Relaxed structures from a DFT study of these cases:
- HfCl4 adsorbed on a full inhibitor layer of aniline (bound by aniline + OH* → C6H6N* + H2O; 4.3 per nm²) on amorphous InGaZnO4 with 6.9 OH per nm²
- the reaction [C6H6N]* + HfCl4 → Cl* + [C6H6N]HfCl3 at a full inhibitor layer of aniline (bound by aniline + OH* → C6H6N* + H2O; 4.3 per nm²) on amorphous InGaZnO4 with 6.9 OH per nm²
- the reaction O-H* + HfCl4 → O-HfCl3* + HCl at a full inhibitor layer of aniline (bound by aniline + OH* → C6H6N* + H2O; 4.3 per nm²) on amorphous InGaZnO4 with 6.9 OH per nm²
- the reaction HfCl4 → HfCl3* + Cl* at a full inhibitor layer of aniline (bound by aniline + OH* → C6H6N* + H2O; 4.3 per nm²) on amorphous InGaZnO4 with 6.9 OH per nm²
- HfCl4 adsorbed on a full inhibitor layer of aniline (bound by aniline + OH* → C6H6N* + H2O; 4.3 per nm²), less one molecule per cell, on amorphous InGaZnO4 with 6.9 OH per nm²
- the reaction HfCl4 → HfCl3* + Cl* at a full inhibitor layer of aniline (bound by aniline + OH* → C6H6N* + H2O; 4.3 per nm²), less one molecule per cell, on amorphous InGaZnO4 with 6.9 OH per nm²
- the reaction [C6H6N]* + HfCl4 → Cl* + [C6H6N]HfCl3 at a full inhibitor layer of aniline (bound by aniline + OH* → C6H6N* + H2O; 4.3 per nm²), less one molecule per cell, on amorphous InGaZnO4 with 6.9 OH per nm²
- the reaction O-H* + HfCl4 → O-HfCl3* + HCl at a full inhibitor layer of aniline (bound by aniline + OH* → C6H6N* + H2O; 4.3 per nm²), less one molecule per cell, on amorphous InGaZnO4 with 6.9 OH per nm²

They can include metastable forms and reference structures, such as a clean host or a free molecule. Learned potentials proposed many of the starting structures, and made any amorphous part.

A slab (C24Ga12H34In12N4O51Zn12), relaxed in r2SCAN+rVV10 with the first 49 atoms held:
149
Lattice="10.829 0 0 0.3179 10.7511 0 0 0 30" pbc="T T F"
H 6.159 1.301 6.038
H 9.985 6.903 6
O 6.706 1.677 6.732
H 1.831 8.44 6.737
O 10.09 6.826 6.95
O 8.868 9.608 7.05
H 6.772 5.285 7.134
O 2.513 8.651 7.381
H 3.297 10.146 7.561
Zn 3.717 7.121 7.902
Zn 6.086 3.032 8.03
O 6.423 4.947 7.963
O 2.601 5.678 8.016
In 7.698 0.346 8.124
Zn 0.766 6.134 8.088
Ga 9.493 8.29 8.071
O 3.888 10.652 8.162
O 5.386 7.717 8.442
O 4.489 2.702 9.114
O 0.259 7.92 9.051
O 1.716 3.176 9.243
Zn 1.709 9.127 9.236
Ga 4.83 9.322 9.173
O 7.258 2.042 9.269
In 2.622 1.39 9.402
H 9.552 5.044 9.396
O 10.501 5.272 9.447
O 6.345 10.305 9.376
O 8.415 7.617 9.45
In 3.377 4.463 9.578
In 6.727 6.307 9.645
O 9.246 10.389 9.787
O 0.994 0.127 9.881
O 3.435 8.629 10.243
In 5.629 1.426 10.6
O 8.09 4.944 10.619
O 4.987 5.459 10.582
Ga 10.218 0.599 10.681
O 9.913 2.411 10.734
Zn 8.079 2.971 10.749
In 10.23 7.105 10.838
In 7.68 9.351 10.783
In 0.573 3.853 10.89
O 3.678 0.929 11.12
O 2.184 5.177 11.183
Zn 4.381 7.154 11.381
O 6.287 7.765 11.385
O 6.467 2.804 11.964
Zn 2.419 8.977 11.968
O 0.562 8.509 11.879
O 6.569 0.069 11.988
O 1.532 2.361 12.139
O 10.409 5.538 12.208
Zn 5.676 4.572 12.292
Ga 8.689 4.978 12.439
O 9.956 0.33 12.514
O 8.762 8.308 12.46
Ga 2.901 1.223 12.863
O 3.303 7.327 12.902
Ga 7.112 7.527 13.061
Ga 10.274 9.33 13.099
O 8.914 3.3 13.182
O 7.181 5.707 13.204
In 2.307 5.428 13.268
O 3.071 10.132 13.295
In 10.73 2.15 13.466
In 6.534 1.264 13.614
O 4.276 4.64 13.683
O 4.433 1.701 13.917
Zn 4.132 8.632 14.109
O 6.029 8.424 14.213
O 1.576 1.305 14.478
O 1.034 4.051 14.52
Ga 4.771 3.301 14.808
O 1.311 6.588 14.79
O 10.803 9.583 14.832
O 6.628 2.944 15.01
Ga 8.422 3.379 14.998
O 7.404 0.016 15.096
Zn 1.871 10.238 15.063
H 1.824 7.266 15.263
O 9.68 2.074 15.411
O 9.127 5.006 15.438
Ga 6.954 9.189 15.628
Ga 0.212 5.324 15.724
O 2.97 8.752 15.714
O 8.328 7.983 15.78
Zn 9.153 0.307 15.898
In 1.658 2.575 16.081
H 3.854 5.847 16.052
Zn 10.294 8.468 16.379
H 3.565 9.089 16.4
N 3.822 3.182 16.497
Ga 8.56 6.353 16.615
O 10.388 6.656 16.94
H 4.198 2.355 16.972
N 5.64 9.216 16.983
O 1.658 0.722 17.093
H 6.306 0.936 17.07
O 0.634 4.068 17.141
C 3.61 5.566 17.074
H 5.306 8.293 17.237
C 3.652 4.228 17.458
N 10.243 10.128 17.477
H 0.345 10.56 17.493
H 3.068 7.548 17.648
H 2.309 0.557 17.786
N 7.241 5.857 17.806
C 5.726 0.658 17.946
H 9.099 3.937 17.886
H 0.929 4.437 17.982
C 3.19 6.529 17.987
H 6.533 6.543 18.026
C 5.468 10.127 18.012
H 7.967 9.002 18.31
C 3.331 3.886 18.775
C 8.46 3.99 18.763
C 7.451 4.963 18.844
C 9.772 10.054 18.806
C 5.622 1.532 19.017
H 6.107 2.499 18.96
H 3.354 2.844 19.073
C 8.561 9.43 19.111
C 4.713 9.8 19.149
H 4.257 8.817 19.219
C 2.858 6.188 19.292
H 0.335 0.307 19.631
H 9.458 2.359 19.716
C 2.95 4.858 19.687
C 8.68 3.108 19.81
C 10.536 10.576 19.857
C 6.663 5 20.005
H 2.508 6.945 19.982
H 5.871 5.739 20.082
C 4.911 1.179 20.162
C 4.6 10.692 20.209
C 8.117 9.346 20.422
H 7.169 8.863 20.63
H 2.695 4.567 20.7
H 4.854 1.865 20.997
C 7.905 3.161 20.964
C 6.896 4.114 21.048
H 4.034 10.401 21.086
C 10.087 10.488 21.168
C 8.873 9.877 21.461
H 8.076 2.459 21.77
H 6.278 4.175 21.938
H 10.375 0.153 21.966
H 8.523 9.812 22.483

A slab (C24Cl4Ga12H34HfIn12N4O51Zn12), relaxed in r2SCAN+rVV10 with the first 49 atoms held:
154
Lattice="10.829 0 0 0.3179 10.7511 0 0 0 30" pbc="T T F"
H 6.159 1.301 6.038
H 9.985 6.903 6
O 6.706 1.677 6.732
H 1.831 8.44 6.737
O 10.09 6.826 6.95
O 8.868 9.608 7.05
H 6.772 5.285 7.134
O 2.513 8.651 7.381
H 3.297 10.146 7.561
Zn 3.717 7.121 7.902
Zn 6.086 3.032 8.03
O 6.423 4.947 7.963
O 2.601 5.678 8.016
In 7.698 0.346 8.124
Zn 0.766 6.134 8.088
Ga 9.493 8.29 8.071
O 3.888 10.652 8.162
O 5.386 7.717 8.442
O 4.489 2.702 9.114
O 0.259 7.92 9.051
O 1.716 3.176 9.243
Zn 1.709 9.127 9.236
Ga 4.83 9.322 9.173
O 7.258 2.042 9.269
In 2.622 1.39 9.402
H 9.552 5.044 9.396
O 10.501 5.272 9.447
O 6.345 10.305 9.376
O 8.415 7.617 9.45
In 3.377 4.463 9.578
In 6.727 6.307 9.645
O 9.246 10.389 9.787
O 0.994 0.127 9.881
O 3.435 8.629 10.243
In 5.629 1.426 10.6
O 8.09 4.944 10.619
O 4.987 5.459 10.582
Ga 10.218 0.599 10.681
O 9.913 2.411 10.734
Zn 8.079 2.971 10.749
In 10.23 7.105 10.838
In 7.68 9.351 10.783
In 0.573 3.853 10.89
O 3.678 0.929 11.12
O 2.184 5.177 11.183
Zn 4.381 7.154 11.381
O 6.287 7.765 11.385
O 6.467 2.804 11.964
Zn 2.419 8.977 11.968
O 0.557 8.528 11.871
O 6.557 0.059 11.996
O 1.508 2.334 12.132
O 10.421 5.544 12.194
Zn 5.683 4.564 12.302
Ga 8.693 5.013 12.413
O 9.914 0.328 12.511
O 8.761 8.303 12.455
Ga 2.88 1.2 12.868
O 3.297 7.314 12.898
Ga 7.115 7.53 13.057
Ga 10.271 9.328 13.108
O 8.938 3.4 13.241
O 7.198 5.713 13.227
In 2.333 5.41 13.253
O 3.106 10.104 13.302
In 10.688 2.14 13.458
In 6.493 1.23 13.633
O 4.3 4.656 13.702
O 4.396 1.717 13.934
Zn 4.146 8.597 14.119
O 6.045 8.399 14.238
O 1.496 1.214 14.444
O 1.112 3.971 14.485
O 1.161 6.542 14.684
Ga 4.789 3.317 14.837
O 6.637 2.903 14.949
O 10.753 9.552 14.852
Ga 8.39 3.507 15.039
Zn 1.85 10.156 15.097
H 1.669 7.207 15.188
O 7.646 10.722 15.161
O 9.617 2.138 15.39
O 9.224 5.097 15.646
Ga 0.27 5.178 15.662
O 2.932 8.62 15.661
Ga 6.955 9.115 15.686
O 8.344 7.864 15.782
Zn 9.05 0.423 15.92
In 1.689 2.451 16.048
H 3.826 5.839 16.089
Zn 10.068 8.576 16.422
H 3.445 8.834 16.45
N 3.763 3.161 16.488
Ga 8.151 6.262 16.693
N 6.664 5.127 16.881
H 5.787 5.638 16.877
O 1.706 0.562 17.007
H 4.146 2.346 16.976
H 5.878 0.783 17.109
O 0.6 3.917 17.055
C 3.599 5.543 17.111
N 5.76 8.908 17.116
H 8.17 2.949 17.372
Cl 0.422 6.926 17.447
H 5.66 7.946 17.421
H 11.136 10.582 17.4
C 3.544 4.197 17.458
N 10.163 10.261 17.472
H 2.334 0.374 17.716
H 3.366 7.546 17.818
C 5.338 0.419 17.982
H 0.555 4.123 18
C 6.792 4.444 18.121
C 3.351 6.502 18.086
C 5.408 9.795 18.117
C 7.625 3.328 18.233
O 8.541 6.787 18.415
H 7.919 9.355 18.603
C 3.143 3.839 18.746
C 9.777 10.411 18.821
H 5.244 2.339 18.903
C 4.986 1.293 18.997
H 3.015 2.792 18.994
H 5.552 5.792 19.231
C 6.155 4.895 19.28
C 4.799 9.346 19.3
C 8.572 9.883 19.289
H 0.404 0.745 19.364
C 3.042 6.147 19.389
H 8.464 1.843 19.511
C 7.802 2.691 19.452
H 4.658 8.283 19.452
C 10.293 0.334 19.719
C 2.911 4.804 19.71
Hf 9.532 6.653 20.002
C 4.342 0.847 20.148
Cl 10.439 4.48 20.126
H 2.847 6.909 20.13
C 4.414 10.239 20.291
C 6.304 4.235 20.491
C 7.135 3.128 20.587
C 8.199 10.05 20.618
H 2.616 4.506 20.708
Cl 0.49 8.029 20.701
H 4.08 1.546 20.933
C 9.925 0.477 21.049
H 7.25 9.651 20.954
H 3.941 9.859 21.189
H 5.792 4.616 21.367
H 7.275 2.614 21.529
C 9.034 10.716 21.507
H 10.587 0.998 21.73
Cl 8.05 6.781 21.803
H 8.43 0.078 22.545

A slab (C24Cl4Ga12H34HfIn12N4O51Zn12), relaxed in r2SCAN+rVV10 with the first 49 atoms held:
154
Lattice="10.829 0 0 0.3179 10.7511 0 0 0 30" pbc="T T F"
H 6.159 1.301 6.038
H 9.985 6.903 6
O 6.706 1.677 6.732
H 1.831 8.44 6.737
O 10.09 6.826 6.95
O 8.868 9.608 7.05
H 6.772 5.285 7.134
O 2.513 8.651 7.381
H 3.297 10.146 7.561
Zn 3.717 7.121 7.902
Zn 6.086 3.032 8.03
O 6.423 4.947 7.963
O 2.601 5.678 8.016
In 7.698 0.346 8.124
Zn 0.766 6.134 8.088
Ga 9.493 8.29 8.071
O 3.888 10.652 8.162
O 5.386 7.717 8.442
O 4.489 2.702 9.114
O 0.259 7.92 9.051
O 1.716 3.176 9.243
Zn 1.709 9.127 9.236
Ga 4.83 9.322 9.173
O 7.258 2.042 9.269
In 2.622 1.39 9.402
H 9.552 5.044 9.396
O 10.501 5.272 9.447
O 6.345 10.305 9.376
O 8.415 7.617 9.45
In 3.377 4.463 9.578
In 6.727 6.307 9.645
O 9.246 10.389 9.787
O 0.994 0.127 9.881
O 3.435 8.629 10.243
In 5.629 1.426 10.6
O 8.09 4.944 10.619
O 4.987 5.459 10.582
Ga 10.218 0.599 10.681
O 9.913 2.411 10.734
Zn 8.079 2.971 10.749
In 10.23 7.105 10.838
In 7.68 9.351 10.783
In 0.573 3.853 10.89
O 3.678 0.929 11.12
O 2.184 5.177 11.183
Zn 4.381 7.154 11.381
O 6.287 7.765 11.385
O 6.467 2.804 11.964
Zn 2.419 8.977 11.968
O 0.557 8.534 11.864
O 6.551 0.052 11.995
O 1.456 2.303 12.137
O 10.419 5.535 12.194
Zn 5.719 4.575 12.29
Ga 8.698 4.989 12.446
O 9.888 0.345 12.519
O 8.766 8.308 12.455
Ga 2.839 1.194 12.843
O 3.332 7.34 12.908
Ga 7.123 7.535 13.052
Ga 10.274 9.341 13.106
In 2.393 5.43 13.239
O 7.202 5.722 13.243
O 3.072 10.111 13.307
O 8.895 3.421 13.363
In 10.636 2.172 13.509
In 6.541 1.237 13.615
O 4.326 4.64 13.674
O 4.373 1.646 13.88
Zn 4.183 8.648 14.112
O 6.079 8.407 14.257
O 1.214 3.98 14.446
O 1.438 1.226 14.473
Ga 4.742 3.232 14.745
O 1.376 6.575 14.784
O 10.804 9.526 14.832
O 6.583 2.882 14.906
Zn 1.856 10.156 15.086
Ga 8.332 3.623 15.224
O 7.683 10.735 15.162
H 1.902 7.234 15.285
O 9.596 2.246 15.519
O 9.451 5.264 15.515
Ga 0.433 5.208 15.609
O 2.997 8.666 15.676
Ga 7.002 9.126 15.697
O 8.398 7.898 15.841
Zn 8.98 0.545 16.033
H 4.092 5.765 16.021
In 1.725 2.46 16.06
H 6.322 4.852 16.446
Zn 10.134 8.646 16.419
N 3.825 3.106 16.453
H 3.489 8.895 16.473
Ga 8.403 6.266 16.702
N 7.277 4.688 16.756
H 4.208 2.278 16.919
O 1.745 0.583 17.027
O 0.799 4.05 17.049
C 3.856 5.495 17.05
H 5.973 0.809 17.101
N 5.835 8.943 17.147
C 3.714 4.161 17.416
H 0.33 10.675 17.378
H 5.729 7.982 17.452
N 10.195 10.335 17.485
Cl 0.572 7.144 17.595
H 8.697 2.615 17.723
H 3.711 7.518 17.724
H 2.353 0.394 17.753
C 5.475 0.456 18.003
H 0.633 4.228 17.99
C 3.653 6.48 18.011
C 7.238 4.154 18.099
C 5.532 9.836 18.155
O 8.657 6.717 18.44
C 8.035 3.074 18.455
C 3.33 3.84 18.718
H 8.04 9.306 18.698
H 5.885 5.654 18.816
H 5.446 2.381 18.916
C 9.902 10.374 18.863
C 5.185 1.338 19.031
H 3.148 2.804 18.98
C 6.465 4.779 19.076
C 3.341 6.16 19.322
H 0.548 0.693 19.369
C 4.96 9.401 19.362
C 8.741 9.781 19.375
H 4.801 8.342 19.521
C 3.169 4.829 19.672
C 10.469 0.241 19.754
C 8.029 2.612 19.766
Hf 9.835 6.731 19.929
H 8.653 1.778 20.034
Cl 10.71 4.534 20.031
H 3.165 6.941 20.049
C 4.59 0.906 20.212
C 6.462 4.314 20.38
C 4.64 10.302 20.367
C 7.245 3.223 20.731
H 2.877 4.563 20.68
C 8.452 9.861 20.736
Cl 0.821 7.971 20.859
H 4.376 1.611 21.006
C 10.19 0.282 21.112
H 5.863 4.826 21.123
H 7.529 9.429 21.102
H 4.198 9.933 21.286
C 9.334 10.483 21.612
H 7.259 2.855 21.75
H 0.065 0.76 21.783
Cl 8.405 6.655 21.781
H 9.116 10.52 22.671

A slab (C24Ga12H34In12N4O51Zn12), relaxed in r2SCAN+rVV10 with the first 49 atoms held:
149
Lattice="10.829 0 0 0.3179 10.7511 0 0 0 30" pbc="T T F"
H 6.159 1.301 6.038
H 9.985 6.903 6
O 6.706 1.677 6.732
H 1.831 8.44 6.737
O 10.09 6.826 6.95
O 8.868 9.608 7.05
H 6.772 5.285 7.134
O 2.513 8.651 7.381
H 3.297 10.146 7.561
Zn 3.717 7.121 7.902
Zn 6.086 3.032 8.03
O 6.423 4.947 7.963
O 2.601 5.678 8.016
In 7.698 0.346 8.124
Zn 0.766 6.134 8.088
Ga 9.493 8.29 8.071
O 3.888 10.652 8.162
O 5.386 7.717 8.442
O 4.489 2.702 9.114
O 0.259 7.92 9.051
O 1.716 3.176 9.243
Zn 1.709 9.127 9.236
Ga 4.83 9.322 9.173
O 7.258 2.042 9.269
In 2.622 1.39 9.402
H 9.552 5.044 9.396
O 10.501 5.272 9.447
O 6.345 10.305 9.376
O 8.415 7.617 9.45
In 3.377 4.463 9.578
In 6.727 6.307 9.645
O 9.246 10.389 9.787
O 0.994 0.127 9.881
O 3.435 8.629 10.243
In 5.629 1.426 10.6
O 8.09 4.944 10.619
O 4.987 5.459 10.582
Ga 10.218 0.599 10.681
O 9.913 2.411 10.734
Zn 8.079 2.971 10.749
In 10.23 7.105 10.838
In 7.68 9.351 10.783
In 0.573 3.853 10.89
O 3.678 0.929 11.12
O 2.184 5.177 11.183
Zn 4.381 7.154 11.381
O 6.287 7.765 11.385
O 6.467 2.804 11.964
Zn 2.419 8.977 11.968
O 0.557 8.505 11.897
O 6.579 0.071 11.994
O 1.504 2.344 12.161
O 10.42 5.504 12.177
Zn 5.712 4.58 12.278
O 9.951 0.332 12.523
Ga 8.718 4.947 12.522
O 8.755 8.304 12.472
Ga 2.888 1.229 12.851
O 3.336 7.354 12.911
Ga 7.098 7.532 13.052
Ga 10.256 9.332 13.104
O 8.838 3.227 13.233
In 2.371 5.435 13.245
O 7.175 5.715 13.216
O 3.041 10.144 13.292
In 10.685 2.174 13.491
In 6.62 1.318 13.587
O 4.313 4.647 13.672
O 4.432 1.667 13.883
Zn 4.147 8.679 14.107
O 6.04 8.437 14.233
O 1.502 1.287 14.524
O 1.178 4.063 14.5
O 1.391 6.657 14.749
Ga 4.754 3.259 14.757
O 9.357 5.178 14.917
O 10.751 9.574 14.854
O 6.608 2.959 14.961
Zn 1.814 10.2 14.99
O 7.444 0.048 15.097
Ga 8.397 3.526 15.146
H 1.91 7.312 15.246
O 9.678 2.202 15.522
Ga 0.318 5.373 15.609
Ga 6.938 9.259 15.632
O 2.982 8.815 15.722
Zn 9.176 0.391 15.911
O 8.269 8.014 15.888
H 3.862 5.79 15.972
In 1.645 2.584 16.097
Ga 8.639 6.28 16.26
H 3.561 9.211 16.392
N 3.838 3.147 16.469
Zn 10.253 8.496 16.451
H 6.603 4.932 16.639
H 4.205 2.315 16.938
N 7.584 4.8 16.879
O 10.362 6.636 16.871
C 3.677 5.535 17.013
N 5.633 9.324 16.993
O 0.656 4.158 17.08
H 6.431 0.996 17.191
H 5.313 8.396 17.25
O 1.626 0.843 17.255
C 3.716 4.201 17.419
N 10.24 10.17 17.498
H 0.345 10.602 17.522
H 3.212 7.539 17.572
H 2.292 0.735 17.943
H 0.865 4.556 17.931
C 3.329 6.524 17.928
C 5.828 0.707 18.049
H 9.378 3.228 18.036
C 5.506 10.207 18.052
C 7.68 4.519 18.28
H 8.056 8.893 18.36
C 8.691 3.68 18.744
C 3.46 3.889 18.758
H 5.993 5.74 18.823
C 9.741 10.145 18.819
H 3.485 2.854 19.076
C 8.586 9.427 19.143
C 5.756 1.535 19.16
H 6.293 2.474 19.154
C 6.783 5.088 19.185
H 4.21 8.915 19.187
C 4.721 9.872 19.17
C 3.068 6.213 19.256
H 0.178 0.611 19.6
C 3.153 4.887 19.67
C 10.107 0.056 19.846
H 2.781 6.99 19.954
C 8.802 3.422 20.105
C 5.013 1.174 20.281
C 4.64 10.719 20.266
C 8.12 9.387 20.448
H 9.578 2.753 20.454
C 6.892 4.81 20.541
H 2.951 4.621 20.701
H 7.215 8.833 20.67
C 7.904 3.979 21.008
H 4.976 1.827 21.145
H 4.047 10.418 21.123
C 9.639 0.004 21.152
H 6.18 5.248 21.232
C 8.799 10.052 21.463
H 10.187 0.52 21.934
H 7.989 3.761 22.065
H 8.432 10.02 22.482

A slab (C24Ga12H34In12N4O51Zn12), relaxed in r2SCAN+rVV10 with the first 49 atoms held:
149
Lattice="10.829 0 0 0.3179 10.7511 0 0 0 30" pbc="T T F"
H 6.159 1.301 6.038
H 9.985 6.903 6
O 6.706 1.677 6.732
H 1.831 8.44 6.737
O 10.09 6.826 6.95
O 8.868 9.608 7.05
H 6.772 5.285 7.134
O 2.513 8.651 7.381
H 3.297 10.146 7.561
Zn 3.717 7.121 7.902
Zn 6.086 3.032 8.03
O 6.423 4.947 7.963
O 2.601 5.678 8.016
In 7.698 0.346 8.124
Zn 0.766 6.134 8.088
Ga 9.493 8.29 8.071
O 3.888 10.652 8.162
O 5.386 7.717 8.442
O 4.489 2.702 9.114
O 0.259 7.92 9.051
O 1.716 3.176 9.243
Zn 1.709 9.127 9.236
Ga 4.83 9.322 9.173
O 7.258 2.042 9.269
In 2.622 1.39 9.402
H 9.552 5.044 9.396
O 10.501 5.272 9.447
O 6.345 10.305 9.376
O 8.415 7.617 9.45
In 3.377 4.463 9.578
In 6.727 6.307 9.645
O 9.246 10.389 9.787
O 0.994 0.127 9.881
O 3.435 8.629 10.243
In 5.629 1.426 10.6
O 8.09 4.944 10.619
O 4.987 5.459 10.582
Ga 10.218 0.599 10.681
O 9.913 2.411 10.734
Zn 8.079 2.971 10.749
In 10.23 7.105 10.838
In 7.68 9.351 10.783
In 0.573 3.853 10.89
O 3.678 0.929 11.12
O 2.184 5.177 11.183
Zn 4.381 7.154 11.381
O 6.287 7.765 11.385
O 6.467 2.804 11.964
Zn 2.419 8.977 11.968
O 0.552 8.523 11.885
O 6.555 0.063 11.974
O 1.542 2.355 12.13
O 10.401 5.533 12.198
Zn 5.676 4.572 12.287
Ga 8.681 4.985 12.434
O 9.963 0.342 12.52
O 8.752 8.313 12.485
Ga 2.905 1.197 12.872
O 3.316 7.322 12.902
Ga 7.095 7.533 13.068
Ga 10.27 9.343 13.118
O 8.918 3.314 13.195
O 7.175 5.71 13.206
In 2.322 5.42 13.257
O 3.065 10.102 13.343
In 10.746 2.165 13.456
In 6.575 1.274 13.591
O 4.276 4.604 13.665
O 4.463 1.663 13.887
Zn 4.126 8.616 14.129
O 6.022 8.386 14.269
O 1.608 1.324 14.471
O 1.033 4.07 14.513
O 1.239 6.606 14.665
Ga 4.768 3.249 14.781
O 10.797 9.605 14.859
O 7.871 10.731 14.926
O 6.642 2.947 15.008
Ga 8.434 3.414 15.009
H 1.71 7.371 15.054
Zn 1.87 10.285 15.164
O 9.737 2.145 15.433
O 9.104 5.051 15.483
Ga 6.955 9.288 15.611
Ga 0.206 5.38 15.678
O 2.834 8.64 15.669
Zn 9.219 0.352 15.822
H 4.738 5.681 15.85
O 8.236 8.023 15.976
In 1.623 2.621 16.071
Zn 10.226 8.56 16.448
N 3.799 3.214 16.464
H 2.915 8.271 16.555
H 4.685 9.32 16.601
Ga 8.601 6.377 16.729
N 5.539 9.852 16.694
C 4.402 5.571 16.88
O 10.433 6.733 16.9
H 4.155 2.398 16.973
O 1.549 0.74 17.059
H 6.856 1.145 17.138
O 0.791 4.224 17.128
C 3.902 4.353 17.333
H 4.962 7.57 17.424
N 10.13 10.218 17.507
H 11.043 10.674 17.595
H 2.251 0.578 17.705
C 4.492 6.652 17.757
C 5.487 10.718 17.761
C 6.104 1.006 17.908
H 0.278 4.22 17.945
H 6.647 5.718 18.157
N 7.655 5.762 18.191
H 8.194 8.596 18.422
C 3.472 4.244 18.657
H 3.777 9.774 18.679
C 9.451 10.313 18.747
C 4.491 10.592 18.751
H 10.227 5.848 18.926
C 6.074 1.841 19.012
H 3.082 3.295 19.009
H 6.826 2.615 19.112
C 4.063 6.541 19.073
C 8.46 9.397 19.104
H 10.216 1.31 19.376
C 8.19 5.306 19.379
C 3.547 5.327 19.517
C 9.456 0.583 19.648
C 9.572 5.359 19.641
H 4.155 7.382 19.75
C 4.144 0.692 19.851
C 5.1 1.691 19.997
H 6.283 4.751 20.209
C 7.813 9.495 20.328
C 7.354 4.783 20.383
H 3.212 5.22 20.542
H 3.379 0.553 20.607
H 7.052 8.766 20.582
C 10.084 4.876 20.838
C 8.811 0.673 20.873
H 5.092 2.343 20.861
H 0.323 4.945 21.015
C 8.144 10.506 21.222
H 9.072 1.477 21.55
C 7.88 4.311 21.574
C 9.251 4.34 21.814
H 7.637 10.581 22.176
H 7.209 3.909 22.326
H 9.657 3.972 22.748

A slab (C24Ga12H34In12N4O51Zn12), relaxed in r2SCAN+rVV10 with the first 49 atoms held:
149
Lattice="10.829 0 0 0.3179 10.7511 0 0 0 30" pbc="T T F"
H 6.159 1.301 6.038
H 9.985 6.903 6
O 6.706 1.677 6.732
H 1.831 8.44 6.737
O 10.09 6.826 6.95
O 8.868 9.608 7.05
H 6.772 5.285 7.134
O 2.513 8.651 7.381
H 3.297 10.146 7.561
Zn 3.717 7.121 7.902
Zn 6.086 3.032 8.03
O 6.423 4.947 7.963
O 2.601 5.678 8.016
In 7.698 0.346 8.124
Zn 0.766 6.134 8.088
Ga 9.493 8.29 8.071
O 3.888 10.652 8.162
O 5.386 7.717 8.442
O 4.489 2.702 9.114
O 0.259 7.92 9.051
O 1.716 3.176 9.243
Zn 1.709 9.127 9.236
Ga 4.83 9.322 9.173
O 7.258 2.042 9.269
In 2.622 1.39 9.402
H 9.552 5.044 9.396
O 10.501 5.272 9.447
O 6.345 10.305 9.376
O 8.415 7.617 9.45
In 3.377 4.463 9.578
In 6.727 6.307 9.645
O 9.246 10.389 9.787
O 0.994 0.127 9.881
O 3.435 8.629 10.243
In 5.629 1.426 10.6
O 8.09 4.944 10.619
O 4.987 5.459 10.582
Ga 10.218 0.599 10.681
O 9.913 2.411 10.734
Zn 8.079 2.971 10.749
In 10.23 7.105 10.838
In 7.68 9.351 10.783
In 0.573 3.853 10.89
O 3.678 0.929 11.12
O 2.184 5.177 11.183
Zn 4.381 7.154 11.381
O 6.287 7.765 11.385
O 6.467 2.804 11.964
Zn 2.419 8.977 11.968
O 0.55 8.52 11.896
O 6.558 0.064 11.968
O 1.55 2.358 12.107
O 10.397 5.537 12.2
Zn 5.667 4.567 12.294
Ga 8.677 4.987 12.432
O 9.967 0.34 12.523
O 8.751 8.314 12.491
Ga 2.909 1.192 12.872
O 3.313 7.312 12.9
Ga 7.092 7.534 13.067
Ga 10.268 9.344 13.127
O 8.917 3.311 13.188
O 7.171 5.711 13.206
In 2.318 5.414 13.262
O 3.079 10.092 13.341
In 10.756 2.173 13.432
In 6.581 1.268 13.588
O 4.271 4.591 13.677
O 4.474 1.657 13.882
Zn 4.125 8.598 14.133
O 6.026 8.399 14.269
O 1.614 1.324 14.432
O 0.99 4.062 14.492
O 1.263 6.584 14.705
Ga 4.77 3.236 14.793
O 10.804 9.601 14.876
O 7.914 10.719 14.885
O 6.649 2.935 15.021
Ga 8.438 3.403 14.996
H 1.746 7.341 15.102
Zn 1.896 10.282 15.176
O 9.763 2.154 15.433
O 9.092 5.038 15.499
Ga 6.97 9.302 15.593
Ga 0.194 5.369 15.693
O 2.844 8.607 15.663
Zn 9.284 0.356 15.788
H 4.662 5.667 15.946
In 1.599 2.612 16.047
O 8.239 8.034 16.005
Zn 10.222 8.536 16.434
N 3.785 3.163 16.459
H 2.986 8.303 16.566
Ga 8.583 6.365 16.727
H 4.723 9.457 16.664
N 5.618 9.92 16.738
O 1.731 0.695 16.911
O 10.428 6.721 16.925
H 4.073 2.313 16.952
C 4.283 5.524 16.956
O 0.673 4.156 17.147
H 7.153 1.017 17.219
C 3.837 4.272 17.368
N 9.752 10.144 17.527
H 4.733 7.531 17.559
H 1.491 0.499 17.822
C 5.683 10.748 17.836
H 1.132 4.571 17.887
C 4.281 6.589 17.852
H 8.809 9.973 17.872
C 6.421 0.91 18.011
H 7.43 4.668 18.129
N 7.538 5.671 18.076
H 9.583 1.963 18.232
H 7.502 8.291 18.437
C 10.502 10.689 18.613
C 3.378 4.106 18.679
H 3.85 10.033 18.719
C 4.688 10.715 18.834
C 10.154 1.309 18.884
H 3.054 3.122 19.008
C 3.799 6.435 19.144
C 6.51 1.694 19.154
C 7.204 6.323 19.247
H 0.49 8.796 19.202
H 7.354 2.366 19.269
C 7.231 7.725 19.322
C 0.465 9.861 19.413
C 3.346 5.184 19.553
H 3.839 7.262 19.842
C 0.058 1.839 19.939
C 4.462 0.761 19.963
C 5.539 1.625 20.147
H 10.849 2.905 20.133
H 6.761 4.531 20.353
C 6.805 5.615 20.391
C 6.875 8.389 20.486
H 6.9 9.474 20.504
C 1.202 10.394 20.466
H 2.997 5.039 20.569
H 3.687 0.693 20.717
C 0.839 1.007 20.736
H 5.612 2.238 21.037
H 1.811 9.738 21.079
C 6.444 6.286 21.549
H 1.407 1.421 21.56
C 6.476 7.676 21.613
H 6.136 5.712 22.417
H 6.199 8.194 22.523
